Relaxed structures: Cmce Ga(001) on Fm-3m CaF2(111)

3 cells of Ga(001) on 4 of CaF2(111), with [3-10] along [10-1]; the film is strained by +1.5% and −0.8% in the plane and +0.4% along its normal. The learned potential PET-MAD placed the film on the substrate, for up to three pairs of terminations. DFT then relaxed up to 6 Å on each side of the interface, with the rest of the substrate held and the rest of the film rigid, and the same atoms of each slab alone.

The interface (Ca24F48Ga36), relaxed in r2SCAN+rVV10:
108
Lattice="7.6747 0 0 -3.8374 6.6465 0 0 0 44.8" pbc="T T F"
F 0.004 0.002 6.719
F 3.842 0.002 6.719
F -1.914 3.325 6.719
F 1.923 3.325 6.719
Ca 1.921 1.106 7.528
Ca 5.758 1.106 7.528
Ca 0.002 4.429 7.528
Ca 3.839 4.429 7.528
F 0.004 2.216 8.318
F 3.842 2.216 8.318
F -1.914 5.539 8.318
F 1.923 5.539 8.318
F 1.919 1.107 9.861
F 5.756 1.107 9.861
F 0 4.431 9.861
F 3.838 4.431 9.861
Ca -0.004 2.215 10.645
Ca 3.834 2.215 10.645
Ca -1.922 5.538 10.645
Ca 1.915 5.538 10.645
F 1.919 3.322 11.433
F 5.756 3.322 11.433
F 0 6.645 11.433
F 3.838 6.645 11.433
F 0 2.216 13.004
F 3.837 2.216 13.004
F -1.919 5.539 13.004
F 1.919 5.539 13.004
Ca 0 0 13.788
Ca 3.837 0 13.788
Ca -1.919 3.323 13.788
Ca 1.919 3.323 13.788
F 1.919 1.108 14.571
F 5.756 1.108 14.571
F 0 4.431 14.571
F 3.837 4.431 14.571
F 0 0 16.138
F 3.837 0 16.138
F -1.919 3.323 16.138
F 1.919 3.323 16.138
Ca 1.919 1.108 16.921
Ca 5.756 1.108 16.921
Ca 0 4.431 16.921
Ca 3.837 4.431 16.921
F 0 2.216 17.704
F 3.837 2.216 17.704
F -1.919 5.539 17.704
F 1.919 5.539 17.704
F 1.911 1.106 19.266
F 5.763 1.105 19.265
F -0.001 4.432 19.268
F 3.835 4.441 19.265
Ca 3.838 2.218 20.036
Ca 1.915 5.54 20.046
Ca -0.003 2.221 20.05
Ca -1.917 5.538 20.052
F 3.836 0.012 20.822
F 1.924 3.32 20.824
F 5.746 3.321 20.825
F -0.001 0.003 20.858
F 3.841 2.218 22.359
F -0.012 2.283 22.381
F -1.864 5.508 22.383
F 1.866 5.515 22.374
Ca 1.938 3.316 23.147
Ca 3.836 0.036 23.155
Ca 5.736 3.312 23.171
Ca 3.825 6.644 23.158
F 1.892 1.114 23.837
F 5.752 1.1 23.886
F 3.845 4.434 23.853
F 0.015 4.454 24.112
Ga -0.077 4.631 26.303
Ga 2.536 0.179 26.673
Ga 3.697 2.397 26.706
Ga 2.539 4.633 26.681
Ga 7.529 0.2 26.771
Ga -1.264 2.454 26.767
Ga 5.129 1.153 28.639
Ga 1.2 3.35 28.557
Ga -2.534 5.598 28.666
Ga 2.461 1.291 29.183
Ga -1.39 3.497 29.238
Ga 2.444 5.675 29.177
Ga 0.4 0.278 30.792
Ga 4.235 2.483 30.807
Ga 0.41 4.704 30.794
Ga 3.067 0.113 31.516
Ga -0.771 2.329 31.516
Ga 3.067 4.544 31.516
Ga 4.984 1.22 33.036
Ga 1.147 3.436 33.036
Ga -2.691 5.651 33.036
Ga 2.353 1.379 33.726
Ga -1.485 3.594 33.726
Ga 2.353 5.81 33.726
Ga 0.482 0.188 35.36
Ga 4.32 2.403 35.36
Ga 0.482 4.619 35.36
Ga 3.117 0.047 35.94
Ga -0.72 2.262 35.94
Ga 3.117 4.478 35.94
Ga 4.885 1.464 37.851
Ga 1.048 3.68 37.851
Ga -2.789 5.895 37.851
Ga 2.305 1.516 37.996
Ga -1.532 3.732 37.996
Ga 2.306 5.947 37.996

The strained slab of Cmce Ga(001) alone (Ga36), relaxed in r2SCAN+rVV10:
36
Lattice="7.6747 0 0 -3.8374 6.6465 0 0 0 25.6" pbc="T T F"
Ga 2.467 0.173 7.152
Ga 7.473 0.157 7.151
Ga -1.37 2.388 7.153
Ga 3.636 2.373 7.151
Ga -0.202 4.588 7.15
Ga 2.467 4.604 7.152
Ga 5.084 1.175 9.132
Ga 1.246 3.39 9.133
Ga -2.591 5.606 9.133
Ga 2.432 1.29 9.669
Ga -1.405 3.506 9.67
Ga 2.432 5.721 9.669
Ga 0.376 0.301 11.293
Ga 4.214 2.517 11.293
Ga 0.377 4.733 11.293
Ga 3.042 0.145 12.005
Ga -0.795 2.361 12.005
Ga 3.042 4.576 12.005
Ga 4.96 1.252 13.525
Ga 1.122 3.468 13.525
Ga -2.715 5.684 13.525
Ga 2.328 1.411 14.216
Ga -1.509 3.626 14.216
Ga 2.328 5.842 14.216
Ga 0.458 0.22 15.849
Ga 4.295 2.436 15.849
Ga 0.458 4.651 15.849
Ga 3.093 0.079 16.429
Ga -0.744 2.295 16.429
Ga 3.093 4.51 16.429
Ga 4.861 1.497 18.34
Ga 1.024 3.712 18.34
Ga -2.814 5.928 18.34
Ga 2.281 1.549 18.486
Ga -1.556 3.764 18.486
Ga 2.281 5.98 18.486
